Relaxed structures from a DFT study of a C dangling bond (backed by three C, a C on a Si site of the top layer) near the interface of SiO2 on the polar faces of 4H-SiC (model 4)

They can include metastable forms and reference structures, such as a clean host or a free molecule. Learned potentials proposed many of the starting structures, and made any amorphous part.

A periodic cell (C184H15O124Si236, net moment 1 μB), relaxed in HSE06:
559
Lattice="10.6704 11.089 0 -11.524 11.089 0 -0.2095 -0.4619 25.8273" pbc="T T T"
C -0.883 9.211 0.567
C -1.309 20.3 0.566
C 0.76 3.33 0.728
C -2.214 4.123 0.662
C -3.923 9.961 0.681
C 7.174 9.961 0.68
C -9.88 11.481 0.732
C 1.217 11.481 0.733
C -1.787 12.212 0.735
C 9.31 12.212 0.735
C -4.815 13.007 0.703
C 6.282 13.007 0.704
C 0.334 14.419 0.729
C -2.641 15.212 0.662
C 2.945 5.533 0.797
C -0.042 6.281 0.78
C -3.051 7.03 0.809
C -6.028 7.736 0.845
C 5.069 7.736 0.845
C -8.913 8.563 0.778
C 2.184 8.563 0.778
C -6.917 10.665 0.763
C 4.18 10.665 0.764
C -7.755 13.663 0.849
C 3.342 13.663 0.849
C -5.602 15.803 0.822
C 5.495 15.803 0.823
C 2.518 16.622 0.797
C -0.468 17.37 0.78
C -3.478 18.119 0.809
Si 1.681 6.791 1.324
Si -1.328 7.521 1.327
Si 0.804 9.745 1.327
Si -2.179 10.457 1.266
Si 8.918 10.457 1.265
Si -5.207 11.239 1.269
Si 5.89 11.239 1.269
Si -3.075 13.463 1.311
Si 8.022 13.463 1.311
Si 1.254 17.88 1.325
Si -1.754 18.609 1.327
Si 0.377 20.833 1.327
Si 0.349 1.608 1.361
Si 2.477 3.817 1.372
Si -0.505 4.571 1.357
Si -3.472 5.304 1.392
Si 4.645 6.004 1.379
Si -4.327 8.24 1.397
Si 6.77 8.24 1.396
Si -8.176 11.93 1.394
Si 2.921 11.93 1.395
Si -0.078 12.697 1.362
Si 2.051 14.906 1.373
Si -0.931 15.66 1.357
Si -3.898 16.393 1.392
Si 4.218 17.093 1.379
Si -7.256 8.97 1.534
Si 3.841 8.97 1.535
Si -6.079 14.146 1.534
Si 5.018 14.146 1.535
C 0.364 1.599 3.247
C -0.494 4.559 3.248
C 1.664 6.792 3.235
C -1.332 7.525 3.231
C 0.795 9.725 3.228
C -2.185 10.461 3.19
C 8.912 10.46 3.19
C -5.172 11.217 3.205
C 5.925 11.217 3.205
C -0.063 12.688 3.248
C -3.053 13.439 3.222
C 8.044 13.439 3.223
C -0.921 15.648 3.249
C 1.237 17.88 3.235
C -1.758 18.614 3.231
C 0.369 20.814 3.228
C 2.49 3.813 3.269
C -3.472 5.294 3.278
C 4.657 6.017 3.278
C -4.32 8.258 3.279
C 6.777 8.258 3.278
C -8.168 11.935 3.28
C 2.929 11.935 3.281
C 2.064 14.902 3.27
C -3.898 16.383 3.278
C 4.231 17.106 3.278
C -7.287 8.986 3.365
C 3.811 8.986 3.366
C -6.046 14.149 3.365
C 5.051 14.149 3.366
Si -1.773 12.193 3.848
Si 9.324 12.192 3.847
Si 0.783 3.325 3.878
Si -2.192 4.062 3.883
Si 2.933 5.542 3.874
Si -0.051 6.292 3.857
Si -3.034 7.025 3.883
Si -6.01 7.742 3.925
Si 5.088 7.742 3.924
Si 2.077 8.499 3.895
Si -0.913 9.24 3.859
Si -3.893 9.986 3.856
Si 7.205 9.986 3.856
Si -6.865 10.727 3.904
Si 4.232 10.727 3.905
Si -9.881 11.451 3.876
Si 1.216 11.451 3.876
Si -4.741 12.921 3.894
Si 6.356 12.921 3.895
Si -7.764 13.662 3.92
Si 3.333 13.662 3.922
Si 0.357 14.414 3.879
Si -2.619 15.151 3.883
Si -5.597 15.887 3.922
Si 5.5 15.887 3.923
Si 2.507 16.631 3.875
Si -0.478 17.381 3.857
Si -3.46 18.114 3.883
Si 1.65 19.588 3.895
Si -1.339 20.328 3.858
C -0.056 6.284 5.748
C -1.771 12.192 5.747
C 9.326 12.192 5.746
C -0.483 17.372 5.749
C -1.34 20.332 5.75
C 0.787 3.32 5.761
C -2.19 4.055 5.769
C 2.932 5.543 5.758
C -3.04 7.02 5.769
C -6.02 7.753 5.795
C 5.077 7.754 5.795
C 2.073 8.502 5.773
C -0.913 9.243 5.75
C -3.894 9.985 5.753
C 7.203 9.985 5.754
C -6.871 10.724 5.783
C 4.226 10.724 5.784
C -9.877 11.453 5.762
C 1.22 11.454 5.763
C -4.741 12.925 5.781
C 6.356 12.925 5.782
C -7.747 13.666 5.791
C 3.35 13.666 5.793
C 0.361 14.409 5.762
C -2.616 15.144 5.769
C -5.595 15.888 5.793
C 5.502 15.888 5.794
C 2.505 16.631 5.76
C -3.466 18.109 5.769
C 1.647 19.591 5.774
Si 2.067 2.094 6.397
Si -0.914 2.822 6.4
Si 1.222 5.047 6.378
Si -1.761 5.782 6.389
Si -4.746 6.523 6.415
Si 3.36 7.266 6.396
Si 0.365 8.009 6.39
Si -2.618 8.75 6.388
Si 8.479 8.75 6.388
Si -5.594 9.487 6.41
Si 5.503 9.487 6.411
Si -8.587 10.229 6.396
Si 2.511 10.229 6.397
Si -0.489 10.967 6.387
Si 10.608 10.967 6.386
Si -3.466 11.697 6.408
Si 7.631 11.698 6.409
Si -6.45 12.44 6.417
Si 4.647 12.44 6.418
Si 1.641 13.183 6.4
Si -1.341 13.911 6.401
Si -4.316 14.651 6.414
Si 6.781 14.651 6.415
Si -7.311 15.396 6.394
Si 3.786 15.396 6.396
Si 0.795 16.136 6.38
Si -2.188 16.871 6.39
Si -5.173 17.612 6.414
Si 2.933 18.354 6.397
Si -0.062 19.097 6.39
C -0.058 -0.116 8.278
C 2.073 2.103 8.28
C -0.912 2.82 8.303
C -3.887 3.562 8.31
C 1.224 5.045 8.262
C -1.766 5.78 8.279
C -4.759 6.522 8.296
C 6.339 6.522 8.295
C -7.737 7.264 8.281
C 3.361 7.264 8.28
C 0.365 8.009 8.282
C -2.622 8.748 8.28
C 8.475 8.748 8.281
C -5.595 9.487 8.308
C 5.502 9.487 8.309
C -8.584 10.23 8.284
C 2.513 10.23 8.285
C -0.485 10.973 8.279
C -3.468 11.698 8.304
C 7.629 11.698 8.305
C -6.448 12.435 8.308
C 4.65 12.435 8.31
C 1.647 13.192 8.283
C -1.339 13.909 8.304
C -4.314 14.651 8.309
C -7.305 15.39 8.27
C 3.792 15.39 8.273
C 0.797 16.134 8.263
C -2.193 16.868 8.28
C -0.062 19.098 8.282
Si -1.342 1.096 8.94
Si 0.793 3.333 8.914
Si -2.178 4.059 8.935
Si -5.179 4.791 8.912
Si 2.936 5.528 8.877
Si -0.055 6.27 8.884
Si -3.053 7.015 8.892
Si -6.035 7.762 8.921
Si 5.062 7.762 8.92
Si -9.014 8.5 8.893
Si 2.083 8.5 8.893
Si -0.916 9.252 8.894
Si -3.887 9.979 8.938
Si 7.21 9.979 8.938
Si -6.881 10.71 8.937
Si 4.216 10.71 8.94
Si -9.868 11.47 8.889
Si 1.23 11.47 8.892
Si -1.769 12.185 8.94
Si -4.743 12.93 8.941
Si 6.354 12.931 8.943
Si -7.736 13.671 8.892
Si 3.361 13.671 8.897
Si 0.367 14.423 8.917
Si -2.605 15.148 8.935
Si -5.606 15.881 8.909
Si 2.509 16.616 8.88
Si -0.482 17.359 8.885
Si -3.48 18.104 8.891
Si -1.343 20.342 8.894
C 2.941 5.514 10.742
C 2.513 16.602 10.745
C -1.349 1.091 10.846
C 0.792 3.341 10.81
C -2.172 4.064 10.838
C -5.186 4.785 10.793
C -0.05 6.268 10.755
C -3.059 7.014 10.758
C -6.04 7.765 10.813
C 5.058 7.765 10.813
C -9.014 8.496 10.768
C 2.083 8.495 10.768
C -0.912 9.258 10.771
C -3.887 9.981 10.84
C 7.211 9.981 10.839
C -6.882 10.704 10.843
C 4.214 10.704 10.845
C -9.863 11.483 10.757
C 1.236 11.482 10.76
C -1.777 12.18 10.846
C -4.742 12.931 10.837
C 6.355 12.933 10.839
C -7.731 13.664 10.76
C 3.366 13.664 10.765
C 0.365 14.43 10.812
C -2.601 15.153 10.839
C -5.613 15.875 10.79
C -0.477 17.358 10.755
C -3.487 18.102 10.758
C -1.338 20.347 10.771
Si 1.669 6.748 11.347
Si -1.334 7.513 11.321
Si 1.241 17.838 11.347
Si -1.762 18.602 11.321
Si 0.368 1.607 11.408
Si 2.523 3.79 11.402
Si -3.483 5.288 11.412
Si -6.471 6.027 11.391
Si 4.626 6.027 11.39
Si -4.321 8.252 11.428
Si 6.776 8.252 11.428
Si -10.286 9.757 11.353
Si 0.811 9.756 11.353
Si -8.158 11.966 11.422
Si 2.941 11.97 11.431
Si -0.059 12.696 11.408
Si -6.05 14.149 11.433
Si 5.044 14.148 11.442
Si 2.098 14.876 11.411
Si -3.911 16.377 11.412
Si -2.611 2.346 11.489
Si -0.468 4.584 11.494
Si -7.336 8.976 11.481
Si 3.761 8.976 11.48
Si -2.182 10.446 11.518
Si 8.915 10.446 11.518
Si -5.17 11.208 11.48
Si 5.927 11.209 11.48
Si -3.039 13.435 11.49
Si -0.896 15.673 11.494
C -1.34 7.509 13.136
C -1.769 18.6 13.136
C 1.708 6.687 13.185
C -10.24 9.812 13.193
C 0.854 9.804 13.192
C 1.278 17.785 13.186
C 0.353 1.613 13.263
C 2.663 3.644 13.323
C -3.521 5.274 13.292
C -6.492 6.032 13.26
C 4.605 6.029 13.259
C -4.314 8.244 13.317
C 6.782 8.244 13.316
C 2.979 12.128 13.347
C -0.076 12.702 13.263
C 2.216 14.751 13.311
C -3.956 16.36 13.292
C -2.629 2.36 13.41
C -5.173 11.211 13.379
C 5.925 11.211 13.378
C -8.112 12.151 13.36
C -3.064 13.449 13.411
C -6.239 14.092 13.37
C 4.882 14.1 13.357
C -0.432 4.608 13.494
C -7.362 8.982 13.452
C 3.736 8.975 13.452
C -2.173 10.411 13.542
C 8.924 10.412 13.541
C -0.868 15.7 13.495
C -7.739 13.662 13.597
Si -2.991 7.014 13.812
C 3.354 13.665 13.771
Si -3.421 18.102 13.812
Si -5.278 4.775 13.883
Si 2.945 5.452 13.87
Si 0.011 6.478 13.921
Si -6.007 7.71 13.922
Si 5.091 7.707 13.922
Si 1.907 8.422 13.913
Si -0.739 9.103 13.928
Si -9.85 11.521 13.865
Si 1.245 11.513 13.86
Si -5.713 15.86 13.889
Si 2.511 16.547 13.866
Si -0.419 17.571 13.922
Si 1.479 19.517 13.914
Si -1.166 20.196 13.927
Si -1.313 1.107 13.996
Si 0.874 3.278 13.961
Si -2.222 4.115 14.014
Si -6.905 10.764 13.972
Si 4.19 10.756 13.966
Si -1.743 12.197 13.995
Si -4.799 12.948 14.01
Si 6.307 12.952 14.004
Si 0.439 14.373 13.955
Si -2.655 15.204 14.015
Si -3.959 9.936 14.062
Si 7.137 9.937 14.06
H 3.336 13.68 14.862
C 0.391 8.011 15.132
C -0.038 19.105 15.132
O -2.655 6.979 15.421
O -3.082 18.066 15.421
O -5.441 4.898 15.511
O 2.811 5.439 15.499
O -5.731 7.5 15.536
O 5.365 7.5 15.536
O -10.033 11.532 15.509
O 1.07 11.535 15.506
O -5.866 15.99 15.514
O 2.385 16.518 15.497
O -1.042 1.207 15.626
O 0.876 3.016 15.602
O -2.479 4.356 15.636
O -6.854 10.661 15.611
O 4.242 10.668 15.607
O -1.467 12.3 15.625
O -4.597 13.005 15.636
O 6.496 13.01 15.633
O 0.46 14.105 15.597
O -2.91 15.444 15.638
O -4.344 9.857 15.686
O 6.751 9.856 15.684
Si 0.467 1.535 16.167
H 0.397 8.068 16.213
Si 0.043 12.626 16.163
H -0.036 19.163 16.213
Si -2.638 5.749 16.479
Si -5.49 6.202 16.49
Si 5.607 6.204 16.493
Si -3.067 16.837 16.48
Si -5.659 10.205 16.611
Si 5.436 10.207 16.608
Si 2.895 5.489 17.107
Si 2.468 16.579 17.105
Si -4.809 12.93 17.232
Si 6.288 12.931 17.23
O -4.055 6.023 17.276
O -4.481 17.115 17.279
O -1.318 5.749 17.397
O -1.744 16.837 17.395
O 1.442 6.091 17.526
O -6.795 6.26 17.454
O 4.302 6.261 17.456
O 1.015 17.181 17.524
O -5.284 11.44 17.569
O 5.815 11.44 17.566
O -6.003 13.95 17.576
O 5.085 13.944 17.57
O 0.56 1.453 17.755
O -6.244 9.196 17.761
O 4.848 9.198 17.756
O 0.137 12.544 17.751
O 3.194 4.11 17.896
O 2.768 15.197 17.891
Si -0.024 6.212 18.227
O -3.521 13.104 18.213
O 7.572 13.109 18.213
Si -0.451 17.3 18.226
O -0.345 7.768 18.559
Si -7.058 14.52 18.646
Si 4.039 14.52 18.647
O -0.773 18.856 18.56
O -0.598 10.384 19.13
O -1.025 21.471 19.133
Si 0.235 0.874 19.22
Si -0.19 11.965 19.217
Si -6.528 9.616 19.314
Si 4.569 9.615 19.312
O 0.04 5.25 19.548
O -7.595 10.821 19.48
O 3.507 10.825 19.48
O -7.773 13.372 19.481
O 3.323 13.376 19.484
O -0.384 16.338 19.546
Si -0.024 8.954 19.609
Si -0.45 20.041 19.61
O -6.132 15.399 19.67
O 4.969 15.399 19.665
O -0.994 1.764 19.804
O -9.522 9.003 19.756
O 1.575 9.007 19.757
O -1.417 12.857 19.802
Si -3.036 13.049 19.773
Si 8.059 13.049 19.773
O -5.149 9.983 20.015
O 5.952 9.973 20.008
O -9.941 12.035 20.116
O 1.157 12.035 20.114
O 2.24 6.468 20.237
O -7.081 8.359 20.181
O 4.014 8.36 20.18
Si -8.323 12.065 20.197
Si 2.775 12.066 20.198
O 1.816 17.554 20.237
O -3.182 3.369 20.381
O -3.61 14.458 20.378
Si -8.578 8.018 20.62
Si 2.518 8.02 20.621
O -3.583 11.844 20.725
O 7.506 11.844 20.722
Si 1.07 5.46 20.758
Si -5.085 14.981 20.846
Si 6.012 14.982 20.846
Si 0.645 16.548 20.758
O -2.852 9.279 20.953
O 8.25 9.283 20.954
O -0.535 8.492 21.074
Si -4.045 10.342 21.092
Si 7.051 10.339 21.09
O -0.96 19.578 21.076
O 1.783 4.16 21.411
O 1.358 15.247 21.411
O -5.721 13.698 21.59
O 5.374 13.7 21.59
O -2.524 6.758 21.741
O -2.952 17.848 21.74
Si -1.946 8.266 21.805
O -7.883 12.193 21.763
O 3.214 12.193 21.765
Si -2.372 19.355 21.806
O -4.546 5.147 21.858
O -4.972 16.234 21.859
O 0.378 6.186 22.029
O -0.048 17.274 22.027
O -8.959 8.207 22.199
O 2.137 8.208 22.199
Si -6.953 13.272 22.518
Si 4.144 13.272 22.519
O -4.559 10.069 22.611
O 6.534 10.066 22.608
Si -3.615 6.108 22.752
Si -4.041 17.197 22.752
Si 2.431 4.373 22.899
O -7.736 14.626 22.931
O 3.36 14.625 22.935
Si 2.004 15.461 22.9
Si 1.376 7.025 23.021
Si 0.949 18.113 23.021
O 2.588 5.95 23.303
O 2.162 17.039 23.302
O -4.47 7.379 23.378
O 6.627 7.378 23.379
O -1.898 8.572 23.409
O -2.325 19.66 23.41
Si -4.859 8.944 23.744
Si 6.237 8.943 23.744
O -2.879 5.175 23.898
O -6.325 12.665 23.891
O 4.773 12.664 23.891
O -3.304 16.264 23.898
O -6.463 9.034 23.975
O 4.633 9.033 23.975
O 0.968 1.424 24.136
O -0.976 3.275 24.114
O 1.487 3.904 24.095
O -0.013 10.058 24.097
O 0.543 12.514 24.137
O -3.87 13.642 24.075
O 7.228 13.641 24.075
O -1.403 14.363 24.115
O 1.058 14.994 24.096
O -0.439 21.146 24.096
O 0.334 7.47 24.178
O -8.557 10.748 24.172
O 2.541 10.748 24.172
O -0.093 18.557 24.177
Si -0.718 8.68 24.525
Si -1.144 19.768 24.525
Si -2.449 3.74 24.595
Si -2.876 14.829 24.595
Si 0.468 2.847 24.709
Si -10.055 11.094 24.706
Si 1.043 11.094 24.706
Si 0.041 13.936 24.71
Si -7.635 9.627 24.903
Si 3.462 9.627 24.903
Si -5.256 13.376 24.879
Si 5.842 13.376 24.879
O -4.067 9.449 25.068
O 7.029 9.451 25.067
O -8.647 8.336 25.236
O 2.45 8.336 25.236
O -5.779 14.93 25.25
O 5.318 14.93 25.25
H 2.767 5.08 25.534
H -0.252 5.808 25.513
H -3.299 6.562 25.547
H -1.986 11.764 25.464
H 9.11 11.764 25.463
H 2.34 16.169 25.535
H -0.679 16.897 25.514
H -3.725 17.651 25.546
H -6.299 7.284 25.581
H 4.798 7.284 25.581
H -7.895 13.21 25.584
H 3.201 13.21 25.584
